Relaxed crystal structures

Ge3Te4 (R-3m), relaxed in rev-vdW-DF2:
{"group": "R-3m", "cell": {"a": 4.043, "c": 40.894}, "sites": [["Ge", "3a", 0, 0, 0], ["Ge", "6c", 0, 0, 0.2417], ["Te", "6c", 0, 0, 0.1298], ["Te", "6c", 0, 0, 0.3761]]}

Ge3Te4 (R3m), relaxed in rev-vdW-DF2:
{"group": "R3m", "cell": {"a": 4.009, "c": 44.672}, "sites": [["Te", "3a", 0, 0, 0], ["Ge", "3a", 0, 0, 0.7012], ["Te", "3a", 0, 0, 0.7739], ["Ge", "3a", 0, 0, 0.4767], ["Te", "3a", 0, 0, 0.1866], ["Ge", "3a", 0, 0, 0.8949], ["Te", "3a", 0, 0, 0.5975]]}

Ge2Te3 (P-31m), relaxed in rev-vdW-DF2:
{"group": "P-31m", "cell": {"a": 6.988, "c": 6.976}, "sites": [["Ge", "2c", "1/3", "2/3", 0], ["Ge", "2e", 0, 0, 0.1752], ["Te", "6k", 0.3595, 0, 0.2775]]}

Ge2Te3 (C2/m), relaxed in rev-vdW-DF2:
{"group": "C2/m", "cell": {"a": 7.978, "b": 13.172, "c": 6.548, "beta": 85.63}, "sites": [["Ge", "8j", 0.1499, 0.3534, 0.934], ["Te", "8j", 0.3182, 0.3217, 0.2611], ["Te", "4i", 0.2775, 0, 0.3286]]}

AsTe2 (C2/m), relaxed in rev-vdW-DF2:
{"group": "C2/m", "cell": {"a": 14.765, "b": 4.017, "c": 5.926, "beta": 98.39}, "sites": [["As", "4i", 0.1837, 0, 0.2393], ["Te", "4i", 0.1766, 0, 0.7147], ["Te", "4i", 0.4658, 0, 0.7681]]}

Ge2Se3 (R-3m), relaxed in rev-vdW-DF2:
{"group": "R-3m", "cell": {"a": 3.752, "c": 27.449}, "sites": [["Ge", "6c", 0, 0, 0.397], ["Se", "3a", 0, 0, 0], ["Se", "6c", 0, 0, 0.2174]]}

Ge2Te3 (R-3m), relaxed in rev-vdW-DF2:
{"group": "R-3m", "cell": {"a": 4.13, "c": 27.674}, "sites": [["Ge", "6c", 0, 0, 0.399], ["Te", "3a", 0, 0, 0], ["Te", "6c", 0, 0, 0.2106]]}
